Relaxed structures from a DFT study of aniline adsorbed on α-cristobalite SiO2(101) with 2.4 OSiMe3 and 2.4 OH per nm²

They can include metastable forms and reference structures, such as a clean host or a free molecule. Learned potentials proposed many of the starting structures, and made any amorphous part.

A slab (C18H55NO64Si36), relaxed in r2SCAN+rVV10 with the first 40 atoms held:
174
Lattice="12.8567 0 0 -2.0524 12.6918 0 0 0 33" pbc="T T F"
H 7.08 2.814 5
H 3.353 5.987 5
H -0.375 9.16 5
H 8.755 12.333 5
H 1.73 0.184 5.474
H 10.859 3.357 5.474
H 7.132 6.53 5.474
H 3.405 9.703 5.474
O 5.86 1.102 6.332
O 2.133 4.275 6.332
O 11.262 7.448 6.332
O 7.535 10.621 6.332
Si 6.589 2.542 6.355
Si 2.862 5.715 6.355
Si -0.866 8.888 6.355
Si 8.264 12.061 6.355
Si 2.254 0.294 6.843
O 9.267 0.518 6.773
Si 11.383 3.467 6.843
O 5.539 3.691 6.773
Si 7.656 6.64 6.843
O 1.812 6.864 6.773
Si 3.929 9.813 6.843
O 10.941 10.037 6.773
O 0 2.816 6.898
O 9.129 5.989 6.898
O 5.402 9.162 6.898
O 1.675 12.335 6.898
Si 5.232 0.017 7.345
O 2.383 1.84 7.29
Si 1.505 3.19 7.345
O 11.512 5.013 7.29
Si 10.634 6.363 7.345
O 7.785 8.186 7.29
Si 6.907 9.536 7.345
O 4.058 11.358 7.29
O 7.806 2.577 7.414
O 4.078 5.75 7.414
O 0.351 8.923 7.414
O 9.48 12.096 7.414
Si 9.105 1.719 7.842
Si 5.376 4.893 7.843
Si 1.648 8.071 7.834
O 10.408 2.674 7.867
O 6.683 5.842 7.866
O 2.958 9.015 7.865
Si 10.777 11.235 7.853
O -0.774 12.19 7.865
O 5.289 0.641 8.835
O 10.68 6.995 8.832
O 6.98 10.16 8.834
O 1.482 3.771 8.869
O 8.899 1.122 9.323
O 5.159 4.308 9.33
O 1.418 7.493 9.316
O 10.58 10.63 9.337
O 5.896 8.22 10.208
O 2.049 11.437 10.185
Si 4.807 0.195 10.308
O 9.627 5.082 10.262
Si 10.254 6.574 10.328
Si 6.512 9.71 10.308
O 0.423 1.928 10.42
Si 1.093 3.392 10.401
O 3.636 6.96 10.631
O 7.362 3.805 10.695
Si 2.148 7.564 10.75
O 11.059 0.574 10.771
Si 9.56 1.154 10.795
Si 5.848 4.351 10.789
O -0.131 10.07 10.795
Si -1.628 10.679 10.82
O 5.372 10.726 10.828
O 3.719 1.25 10.86
O 9.132 7.591 10.889
O 0.034 4.443 11.037
Si 5.102 7.255 11.24
O 6.052 0.188 11.332
O 2.413 3.458 11.336
Si 8.846 4.077 11.26
O 11.527 6.645 11.313
O 2.233 9.074 11.331
Si 1.37 10.442 11.272
Si 12.524 0.878 11.403
O 9.62 2.67 11.372
O 5.895 5.856 11.387
O 7.739 9.766 11.351
O -1.529 12.193 11.368
O 8.651 0.235 11.754
Si 3.641 2.534 11.836
O 5.005 3.4 11.776
O 1.293 6.66 11.761
O 10.319 9.784 11.81
Si 5.272 12.005 11.814
Si -0.072 5.811 11.892
Si 8.985 8.876 11.871
O 5.03 7.899 12.724
O 8.837 4.684 12.776
H 4.695 8.795 12.835
O 1.428 11.095 12.758
O 12.479 1.363 12.931
H 8.512 5.581 12.904
H 1.013 11.954 12.891
O 3.434 2.014 13.344
H 0.028 8.662 13.252
O 5.104 11.472 13.321
H 11.797 1.938 13.353
O 8.72 8.338 13.354
O -0.265 5.578 13.482
H 7.461 1.869 13.72
H 5.771 1.383 13.891
H 10.346 3.748 13.91
H 11.281 8.352 13.9
H 2.489 6.96 14.113
C -0.514 8.347 14.146
H 4.206 4.943 14.226
H 1.25 3.946 14.265
C 6.745 1.373 14.382
H 9.698 0.09 14.549
N 10.981 3.174 14.456
H 11.875 3.653 14.504
H 6.271 9.64 14.542
H 5.497 3.851 14.718
Si 0.087 6.681 14.704
Si 3.304 2.714 14.848
Si 5.237 12.325 14.755
H 0.917 2.324 14.867
C 4.475 4.163 14.942
H -0.337 9.11 14.908
C 1.531 3.214 15.024
H 7.519 5.911 15.001
C 1.919 6.785 15.027
H 5.837 8.011 15.039
Si 8.288 8.254 14.952
H 9.285 5.971 15.068
H 8.499 3.614 15.246
C 6.54 8.826 15.213
H 6.682 1.965 15.294
C 7.008 12.338 15.318
C 8.372 6.455 15.419
H 2.312 5.89 15.509
H 9.682 10.241 15.481
H 7.392 11.345 15.546
H 3.077 11.463 15.56
C 10.453 2.889 15.731
H 2.106 7.63 15.696
H 4.466 4.614 15.938
C 4.098 11.465 15.948
H 3.06 0.53 15.961
C 9.114 3.161 16.013
H 1.313 3.63 16.01
C 9.475 9.28 15.958
C 3.664 1.424 16.138
H 10.428 8.77 16.106
H 4.403 10.426 16.085
H 9.164 0.259 16.218
H 4.708 1.122 16.173
H 11.011 6.041 16.165
H 6.416 9.177 16.241
C -0.76 6.091 16.253
H 12.278 2.062 16.506
H 8.333 6.324 16.504
H -0.413 5.101 16.555
C 11.244 2.301 16.721
H 9.05 9.483 16.944
H 4.091 11.945 16.929
H 3.392 1.81 17.124
H -0.527 6.778 17.072
C 8.581 2.864 17.259
H 7.539 3.091 17.46
C 10.706 2.011 17.966
C 9.372 2.289 18.247
H 11.334 1.554 18.722
H 8.956 2.06 19.221

A slab (C18H55NO64Si36), relaxed in r2SCAN+rVV10 with the first 40 atoms held:
174
Lattice="12.8567 0 0 -2.0524 12.6918 0 0 0 33" pbc="T T F"
H 7.08 2.814 5
H 3.353 5.987 5
H -0.375 9.16 5
H 8.755 12.333 5
H 1.73 0.184 5.474
H 10.859 3.357 5.474
H 7.132 6.53 5.474
H 3.405 9.703 5.474
O 5.86 1.102 6.332
O 2.133 4.275 6.332
O 11.262 7.448 6.332
O 7.535 10.621 6.332
Si 6.589 2.542 6.355
Si 2.862 5.715 6.355
Si -0.866 8.888 6.355
Si 8.264 12.061 6.355
Si 2.254 0.294 6.843
O 9.267 0.518 6.773
Si 11.383 3.467 6.843
O 5.539 3.691 6.773
Si 7.656 6.64 6.843
O 1.812 6.864 6.773
Si 3.929 9.813 6.843
O 10.941 10.037 6.773
O 0 2.816 6.898
O 9.129 5.989 6.898
O 5.402 9.162 6.898
O 1.675 12.335 6.898
Si 5.232 0.017 7.345
O 2.383 1.84 7.29
Si 1.505 3.19 7.345
O 11.512 5.013 7.29
Si 10.634 6.363 7.345
O 7.785 8.186 7.29
Si 6.907 9.536 7.345
O 4.058 11.358 7.29
O 7.806 2.577 7.414
O 4.078 5.75 7.414
O 0.351 8.923 7.414
O 9.48 12.096 7.414
Si 9.104 1.723 7.835
Si 5.376 4.892 7.845
Si 1.649 8.067 7.84
O 10.411 2.672 7.866
O 6.682 5.845 7.865
O 2.957 9.015 7.865
Si 10.778 11.233 7.85
O -0.777 12.192 7.867
O 5.272 0.627 8.84
O 1.534 3.802 8.849
O 10.676 7.006 8.829
O 6.935 10.164 8.84
O 8.888 1.131 9.314
O 5.182 4.3 9.332
O 1.435 7.469 9.32
O 10.599 10.608 9.332
O 9.672 5.055 10.231
O 5.907 8.221 10.245
Si 4.86 0.188 10.341
O 0.547 1.894 10.339
Si 10.288 6.547 10.326
Si 6.528 9.709 10.336
O 2.157 11.404 10.277
Si 1.177 3.381 10.367
O 11.128 0.617 10.625
O 3.662 6.92 10.639
Si 9.618 1.165 10.748
O 7.41 3.791 10.675
Si 5.895 4.332 10.781
Si 2.169 7.521 10.757
O -0.082 10.082 10.796
Si -1.591 10.646 10.804
O 3.772 1.231 10.913
O 9.176 7.541 10.945
O 0.067 4.377 10.997
O 5.422 10.701 10.97
O 6.167 0.245 11.29
Si 12.582 0.874 11.281
O 2.479 3.456 11.314
Si 8.893 4.068 11.254
O 11.588 6.606 11.276
Si 5.124 7.223 11.253
O 2.259 9.025 11.337
O 7.816 9.756 11.305
Si 1.418 10.416 11.334
O 9.684 2.664 11.357
O 5.946 5.839 11.379
O -1.548 12.161 11.366
O 8.782 0.207 11.728
O 5.065 3.384 11.779
O 1.324 6.599 11.77
O 10.382 9.742 11.816
Si 5.349 12.062 11.85
Si 3.693 2.531 11.865
Si -0.039 5.739 11.864
Si 9.025 8.857 11.88
O 12.482 1.389 12.823
O 8.891 4.685 12.753
O 5.052 7.839 12.754
O 1.447 11.043 12.81
H 8.414 5.507 12.9
H 4.647 8.706 12.864
H 12.174 2.283 12.998
H 0.621 11.358 13.263
O 3.454 2.091 13.387
O -0.276 5.398 13.42
O 8.733 8.4 13.386
O 5.167 11.719 13.409
H -0.063 8.501 13.477
H 7.784 2.145 13.586
H 11.104 8.086 13.814
H 6.083 1.812 13.924
H -1.209 10.564 13.934
H -1.559 12.178 13.927
H 3.903 5.108 14.041
C -0.746 8.092 14.229
N -0.879 11.483 14.217
H 9.948 0.237 14.257
C 7.094 1.737 14.33
H 1.006 3.703 14.412
H 6.373 9.898 14.37
H 6.924 6.072 14.463
H 2.238 6.927 14.52
H 5.307 4.179 14.565
Si -0.169 6.404 14.747
Si 5.49 12.669 14.746
C 4.267 4.416 14.804
Si 3.289 2.828 14.867
Si 8.106 8.188 14.905
H 8.566 5.711 15.036
H 0.988 2.069 15.082
C 7.717 6.385 15.149
H 5.667 8.469 15.115
H -0.73 8.757 15.095
C 6.526 9.141 15.139
C 7.319 12.623 15.134
H 7.157 2.382 15.21
C 1.466 3.048 15.152
C 1.585 6.6 15.333
H 1.105 10.255 15.443
H 7.672 11.639 15.447
C -0.6 11.547 15.605
H 4.257 4.943 15.761
H 10.586 5.582 15.764
H 2.004 5.691 15.761
H 3.402 11.959 15.829
H 9.594 0.637 15.939
H 9.711 9.792 15.924
H 12.699 0.198 16.062
H 3.531 0.719 16.134
H 1.261 3.448 16.148
C 11.631 5.639 16.07
H 1.607 7.375 16.106
H 6.538 9.644 16.108
C 0.488 10.837 16.118
C 4.454 11.964 16.119
H 5.038 1.642 16.173
C 3.953 1.724 16.201
H 7.323 6.245 16.16
H 10.231 8.131 16.216
C 9.36 8.781 16.151
H 11.97 4.622 16.281
H 4.745 10.935 16.334
C -1.358 12.348 16.459
H 11.684 6.211 17
H 4.544 12.544 17.041
H 8.896 8.813 17.14
H 3.673 2.128 17.177
C 0.797 10.918 17.469
C -1.028 12.441 17.805
H 1.65 10.371 17.854
C 0.045 11.723 18.318
H 0.433 0.382 18.457
H 0.301 11.796 19.368

A slab (C18H55NO64Si36), relaxed in r2SCAN+rVV10 with the first 40 atoms held:
174
Lattice="12.8567 0 0 -2.0524 12.6918 0 0 0 33" pbc="T T F"
H 7.08 2.814 5
H 3.353 5.987 5
H -0.375 9.16 5
H 8.755 12.333 5
H 1.73 0.184 5.474
H 10.859 3.357 5.474
H 7.132 6.53 5.474
H 3.405 9.703 5.474
O 5.86 1.102 6.332
O 2.133 4.275 6.332
O 11.262 7.448 6.332
O 7.535 10.621 6.332
Si 6.589 2.542 6.355
Si 2.862 5.715 6.355
Si -0.866 8.888 6.355
Si 8.264 12.061 6.355
Si 2.254 0.294 6.843
O 9.267 0.518 6.773
Si 11.383 3.467 6.843
O 5.539 3.691 6.773
Si 7.656 6.64 6.843
O 1.812 6.864 6.773
Si 3.929 9.813 6.843
O 10.941 10.037 6.773
O 0 2.816 6.898
O 9.129 5.989 6.898
O 5.402 9.162 6.898
O 1.675 12.335 6.898
Si 5.232 0.017 7.345
O 2.383 1.84 7.29
Si 1.505 3.19 7.345
O 11.512 5.013 7.29
Si 10.634 6.363 7.345
O 7.785 8.186 7.29
Si 6.907 9.536 7.345
O 4.058 11.358 7.29
O 7.806 2.577 7.414
O 4.078 5.75 7.414
O 0.351 8.923 7.414
O 9.48 12.096 7.414
Si 9.103 1.725 7.833
Si 5.375 4.89 7.85
Si 1.647 8.066 7.841
Si 10.776 11.236 7.848
O 10.413 2.669 7.866
O 6.681 5.844 7.865
O 2.955 9.016 7.866
O -0.772 12.187 7.867
O 5.292 0.646 8.832
O 1.546 3.809 8.843
O 10.734 6.996 8.822
O 6.895 10.105 8.878
O 8.874 1.147 9.316
O 5.178 4.284 9.332
O 1.422 7.478 9.324
O 10.556 10.649 9.336
O 9.575 5.08 10.166
O 2.173 11.408 10.232
Si 4.865 0.201 10.319
O 0.516 1.878 10.267
Si 1.133 3.369 10.341
Si 10.253 6.542 10.288
O 5.832 8.255 10.419
Si 6.507 9.717 10.408
O 11.101 0.621 10.619
Si 9.612 1.217 10.745
O 7.363 3.759 10.744
O 3.601 6.926 10.705
O -0.105 10.14 10.701
Si 5.851 4.326 10.802
Si 2.107 7.514 10.783
O 9.143 7.593 10.789
Si -1.622 10.681 10.803
O 3.734 1.206 10.882
O 0.015 4.374 10.933
O 5.456 10.772 11.05
Si 8.86 4.105 11.246
O 6.132 0.267 11.313
Si 12.556 0.899 11.266
O 9.699 2.725 11.331
O 2.407 3.424 11.331
O 11.49 6.558 11.321
Si 1.382 10.431 11.251
O 5.904 5.832 11.379
Si 5.047 7.209 11.382
O 2.164 9.027 11.371
O 7.812 9.755 11.367
O -1.572 12.185 11.4
O 8.758 0.314 11.757
Si 3.633 2.503 11.847
O 4.988 3.378 11.781
O 1.233 6.596 11.771
Si 9.05 8.825 11.829
O 10.393 9.727 11.793
Si -0.106 5.697 11.86
Si 5.349 12.145 11.898
O 8.9 4.766 12.728
O 12.452 1.516 12.76
H 8.518 5.644 12.843
O 1.372 11.079 12.75
H 12.082 2.397 12.873
O 4.94 7.685 12.908
H 1.086 11.994 12.852
O 3.38 1.963 13.341
O 8.873 8.175 13.288
H 4.265 8.306 13.303
O -0.308 5.269 13.394
H 7.563 2.381 13.475
O 5.171 11.919 13.487
H 0.176 8.293 13.673
H 11.275 8.136 13.782
H 2.73 10.049 13.835
H 5.933 1.905 13.94
H 6.223 9.434 13.874
H 10.029 0.435 14.068
H 3.576 4.946 14.155
H 4.304 10.12 14.237
C 6.968 1.947 14.283
C -0.648 7.962 14.313
N 3.478 9.527 14.284
H 7.471 10.585 14.335
H 0.786 3.367 14.496
H 6.525 6.475 14.451
C 6.953 9.677 14.644
Si 7.627 0.269 14.743
H 5.045 4.125 14.677
Si -0.371 6.184 14.793
Si 8.163 8.292 14.786
Si 3.124 2.605 14.861
C 3.984 4.257 14.9
C 9.47 0.435 15.006
H 0.862 1.675 14.98
H 7.025 2.64 15.127
H 8.034 5.821 15.121
H 2.058 6.487 15.085
C 1.291 2.663 15.157
C 7.34 6.664 15.155
H -0.635 8.598 15.2
H 10.181 5.418 15.252
H 9.659 1.398 15.49
C 3.144 9.224 15.626
H 6.43 9.881 15.579
H 1.275 10.274 15.584
C 1.238 6.124 15.709
H 7.829 12.35 15.651
C 11.129 5.394 15.792
H 9.962 9.635 15.822
H 3.54 0.41 15.93
H 3.9 4.745 15.874
H 4.91 8.055 15.943
H 11.384 4.343 15.956
C 3.858 1.441 16.11
H 4.945 1.463 16.111
H 1.498 5.133 16.074
C 9.426 8.72 16.084
H 1.075 2.945 16.191
H 6.91 6.679 16.161
H 10.158 7.932 16.247
C 1.951 9.68 16.189
H 3.743 12.01 16.154
C 4.795 12.267 16.284
C 4.009 8.448 16.398
H 1.179 6.796 16.57
H 5.311 11.367 16.623
H 10.991 5.858 16.77
H 8.907 8.896 17.031
H 6.91 0.305 17.095
H 3.519 1.714 17.113
C 1.643 9.385 17.511
C 3.701 8.166 17.721
H 0.716 9.751 17.937
H 4.382 7.565 18.311
C 2.52 8.636 18.288
H 2.282 8.412 19.32

A slab (C18H55NO64Si36), relaxed in r2SCAN+rVV10 with the first 40 atoms held:
174
Lattice="12.8567 0 0 -2.0524 12.6918 0 0 0 33" pbc="T T F"
H 7.08 2.814 5
H 3.353 5.987 5
H -0.375 9.16 5
H 8.755 12.333 5
H 1.73 0.184 5.474
H 10.859 3.357 5.474
H 7.132 6.53 5.474
H 3.405 9.703 5.474
O 5.86 1.102 6.332
O 2.133 4.275 6.332
O 11.262 7.448 6.332
O 7.535 10.621 6.332
Si 6.589 2.542 6.355
Si 2.862 5.715 6.355
Si -0.866 8.888 6.355
Si 8.264 12.061 6.355
Si 2.254 0.294 6.843
O 9.267 0.518 6.773
Si 11.383 3.467 6.843
O 5.539 3.691 6.773
Si 7.656 6.64 6.843
O 1.812 6.864 6.773
Si 3.929 9.813 6.843
O 10.941 10.037 6.773
O 0 2.816 6.898
O 9.129 5.989 6.898
O 5.402 9.162 6.898
O 1.675 12.335 6.898
Si 5.232 0.017 7.345
O 2.383 1.84 7.29
Si 1.505 3.19 7.345
O 11.512 5.013 7.29
Si 10.634 6.363 7.345
O 7.785 8.186 7.29
Si 6.907 9.536 7.345
O 4.058 11.358 7.29
O 7.806 2.577 7.414
O 4.078 5.75 7.414
O 0.351 8.923 7.414
O 9.48 12.096 7.414
Si 9.103 1.721 7.841
Si 5.376 4.887 7.85
Si 1.648 8.069 7.834
Si 10.779 11.239 7.845
O 10.411 2.669 7.865
O 6.677 5.847 7.868
O 2.956 9.017 7.866
O -0.773 12.192 7.865
O 5.27 0.661 8.828
O 1.532 3.82 8.84
O 10.665 6.976 8.838
O 6.938 10.152 8.847
O 8.889 1.125 9.322
O 5.196 4.262 9.331
O 1.426 7.476 9.312
O 10.588 10.648 9.334
O 2.187 11.425 10.24
Si 4.866 0.221 10.327
O 0.48 1.899 10.254
Si 1.111 3.384 10.337
O 9.593 5.079 10.296
Si 10.246 6.555 10.343
O 5.915 8.262 10.33
Si 6.557 9.744 10.363
O 3.658 6.951 10.625
O 11.104 0.576 10.655
Si 2.156 7.519 10.746
O -0.058 10.133 10.71
Si 9.613 1.186 10.762
O 7.363 3.739 10.81
Si 5.857 4.311 10.805
Si -1.57 10.689 10.791
O 3.758 1.231 10.927
O 9.16 7.606 10.9
O 0.008 4.391 10.954
O 5.45 10.756 10.969
O 6.161 0.284 11.284
Si 12.569 0.89 11.26
O 9.712 2.693 11.332
O 2.39 3.433 11.317
Si 8.862 4.079 11.346
O 11.552 6.622 11.291
Si 5.112 7.228 11.272
O 2.241 9.025 11.336
O 7.846 9.814 11.328
Si 1.433 10.421 11.263
O 5.908 5.833 11.35
O -1.508 12.202 11.374
O 1.308 6.586 11.74
O 8.755 0.278 11.778
O 4.961 3.423 11.822
Si -0.071 5.744 11.846
O 10.434 9.763 11.789
Si 3.605 2.534 11.88
Si 9.069 8.895 11.867
Si 5.342 12.104 11.857
O 12.501 1.5 12.764
O 8.888 4.694 12.828
O 5.01 7.739 12.816
O 1.451 11.022 12.77
H 12.093 2.364 12.879
H 0.934 11.813 12.945
H 4.677 8.624 12.993
H 8.056 4.995 13.28
O 3.321 2.067 13.384
O -0.261 5.388 13.401
O 8.834 8.439 13.385
O 5.106 11.738 13.406
H 7.359 2.135 13.529
H 0.214 8.503 13.578
H 5.658 1.736 13.824
H 6.213 4.185 13.929
H 5.856 5.795 13.863
H 11.377 8.152 13.931
H 9.216 11.461 14.046
N 6.527 5.114 14.2
C 6.655 1.723 14.26
H 0.961 3.586 14.312
H 2.409 6.707 14.326
C -0.465 8.091 14.328
H -0.635 12.466 14.31
H 6.351 10.036 14.384
H 9.612 0.565 14.645
H 10.633 10.557 14.578
Si 0.009 6.339 14.749
Si 7.205 0.019 14.76
C 9.588 10.775 14.812
Si 2.644 1.837 14.88
Si 8.633 9.174 14.863
H 6.337 8.391 15.028
H 0.936 12.03 15.028
C 2.162 0.048 15.065
H 0.224 2.216 15.135
H 6.659 2.374 15.136
C 1.106 2.858 15.109
C 6.804 9.373 15.121
C 1.828 6.342 15.178
H -0.401 8.74 15.206
C 8.933 0.206 15.423
H 2.217 5.363 15.459
H 8.443 3.919 15.563
C 6.736 5.218 15.598
H 3.015 11.829 15.628
H 10.764 5.588 15.771
H 9.563 11.303 15.768
H 7.292 11.981 15.837
H 5.103 6.569 15.931
H 4.261 3.35 16.006
H 2.006 7.025 16.014
C 4.038 11.897 16.004
H -0.382 12.613 16.034
H 1.157 3.401 16.054
C 11.809 5.603 16.089
H 6.58 9.754 16.12
H 8.919 0.958 16.219
H 4.746 1.665 16.218
C 3.889 2.334 16.173
C 7.794 4.523 16.188
H 8.857 7.076 16.153
H 10.368 7.993 16.2
C 9.283 8.08 16.212
H 4.384 10.88 16.203
H 12.108 4.574 16.296
C 5.934 6.041 16.388
H -0.989 6.169 17.021
H 4.019 12.438 16.953
H 3.407 2.322 17.156
H 8.991 8.496 17.181
C 8.031 4.642 17.55
C 6.191 6.172 17.747
H 8.86 4.104 17.995
C 7.235 5.469 18.336
H 5.563 6.82 18.348
H 7.432 5.57 19.396
